Relaxed structures: Fm-3m NaCl(100) on C2/m Gd3BiO3(100)

3 cells of NaCl(100) on 1 of Gd3BiO3(100), with [011] along [010]; the film is strained by +0.2% and +0.1% in the plane and +0.2% along its normal. The learned potential PET-MAD placed the film on the substrate, for up to three pairs of terminations. DFT then relaxed up to 6 Å on each side of the interface, with the rest of the substrate held and the rest of the film rigid, and the same atoms of each slab alone.

The interface (8 Bi, 21 Cl, 24 Gd, 21 Na and 24 O atoms), relaxed in r2SCAN+rVV10:
98
Lattice="3.9347 0 0 0 11.7942 0 0 0 53.76" pbc="T T F"
O 3.933 2.961 6.508
Bi 1.965 8.061 6.723
Gd 3.932 5.14 7.132
Gd 3.93 10.626 7.188
Gd 1.966 2.316 7.315
O 1.965 11.754 7.464
O 1.966 4.477 7.837
O 3.933 5.829 9.233
O 3.934 10.346 9.389
Gd 3.931 7.993 9.541
Gd 1.964 11.494 9.876
Bi 0 2.198 10.002
Gd 1.966 5.072 10.023
O 1.966 7.558 10.606
O 1.967 11.376 12.073
Gd 1.967 2.103 12.748
Bi 0 4.946 12.732
Gd 1.967 7.511 12.839
Gd 0 10.92 13.114
O 0 8.603 13.203
O 0 1.306 13.538
O 1.967 2.689 14.942
O 1.967 7.186 15.277
Gd 1.967 4.869 15.366
Gd 0 8.278 15.641
Gd 0 1.891 15.732
Bi 1.967 10.843 15.748
O 0 4.413 16.407
O 0 8.219 17.866
Bi 1.967 1.788 18.525
Gd 0 10.74 18.542
Gd 0 4.353 18.633
Gd 1.967 7.762 18.907
O 1.967 5.445 18.996
O 1.967 9.942 19.331
O 0 11.325 20.735
O 0 4.028 21.07
Gd 0 1.711 21.159
Gd 1.967 5.12 21.434
Bi 0 7.685 21.541
Gd 1.967 10.528 21.524
O 1.967 1.255 22.2
O 1.973 5.079 23.672
Gd 2 7.578 24.317
Bi 0.023 10.408 24.31
Gd 1.943 1.151 24.446
Gd 0.01 4.619 24.751
O 3.909 2.278 24.912
O 0.033 6.798 25.127
O 2.032 8.143 26.535
O 1.926 0.886 26.793
Gd 2.101 10.345 26.983
Gd 3.888 1.997 27.185
Gd 0.056 7.422 27.286
Bi 1.912 4.536 27.442
O 0.151 9.694 27.901
Cl 3.476 0.512 29.8
Na 0.808 9.876 30.13
Cl 3.233 7.696 30.26
Na 1.442 5.714 30.467
Na 1.524 2.271 30.574
Cl 3.469 3.982 30.915
Cl 1.365 9.95 32.985
Na 3.344 7.916 33.149
Na 3.361 0.096 33.274
Cl 1.412 1.97 33.361
Cl 1.395 6.035 33.366
Na 3.369 4.037 33.46
Cl 3.356 0.087 36.098
Na 1.388 2.053 36.098
Cl 3.356 4.018 36.098
Na 1.388 5.984 36.098
Cl 3.356 7.95 36.098
Na 1.388 9.916 36.098
Na 3.356 0.087 38.879
Cl 1.388 2.053 38.879
Na 3.356 4.018 38.879
Cl 1.388 5.984 38.879
Na 3.356 7.95 38.879
Cl 1.388 9.916 38.879
Cl 3.356 0.087 41.659
Na 1.388 2.053 41.659
Cl 3.356 4.018 41.659
Na 1.388 5.984 41.659
Cl 3.356 7.95 41.659
Na 1.388 9.916 41.659
Cl 1.391 2.052 44.426
Cl 1.391 5.983 44.426
Cl 1.391 9.915 44.426
Na 3.366 0.092 44.457
Na 3.366 4.023 44.457
Na 3.366 7.955 44.457
Na 1.392 2.052 47.164
Na 1.392 5.983 47.164
Na 1.392 9.915 47.164
Cl 3.358 0.085 47.27
Cl 3.358 4.016 47.27
Cl 3.358 7.947 47.27

The strained slab of Fm-3m NaCl(100) alone (21 Cl and 21 Na atoms), relaxed in r2SCAN+rVV10:
42
Lattice="3.9347 0 0 0 11.7942 0 0 0 30.24" pbc="T T F"
Cl 3.387 0.058 6.736
Cl 3.394 3.991 6.735
Cl 3.391 7.925 6.731
Na 1.428 2.028 6.847
Na 1.425 5.959 6.842
Na 1.424 9.892 6.839
Na 3.385 0.059 9.534
Na 3.385 3.994 9.542
Na 3.387 7.927 9.531
Cl 1.417 2.027 9.574
Cl 1.419 5.958 9.572
Cl 1.42 9.889 9.572
Cl 3.388 0.062 12.337
Na 1.42 2.028 12.337
Cl 3.388 3.994 12.337
Na 1.42 5.96 12.337
Cl 3.388 7.925 12.337
Na 1.42 9.891 12.337
Na 3.388 0.062 15.117
Cl 1.42 2.028 15.117
Na 3.388 3.994 15.117
Cl 1.42 5.96 15.117
Na 3.388 7.925 15.117
Cl 1.42 9.891 15.117
Cl 3.388 0.062 17.898
Na 1.42 2.028 17.898
Cl 3.388 3.994 17.898
Na 1.42 5.96 17.898
Cl 3.388 7.925 17.898
Na 1.42 9.891 17.898
Na 3.399 0.067 20.696
Cl 1.423 2.027 20.665
Na 3.399 3.999 20.696
Cl 1.423 5.959 20.665
Na 3.399 7.93 20.696
Cl 1.423 9.89 20.665
Na 1.424 2.027 23.403
Na 1.424 5.959 23.403
Na 1.424 9.89 23.403
Cl 3.39 0.06 23.509
Cl 3.39 3.991 23.509
Cl 3.39 7.923 23.509
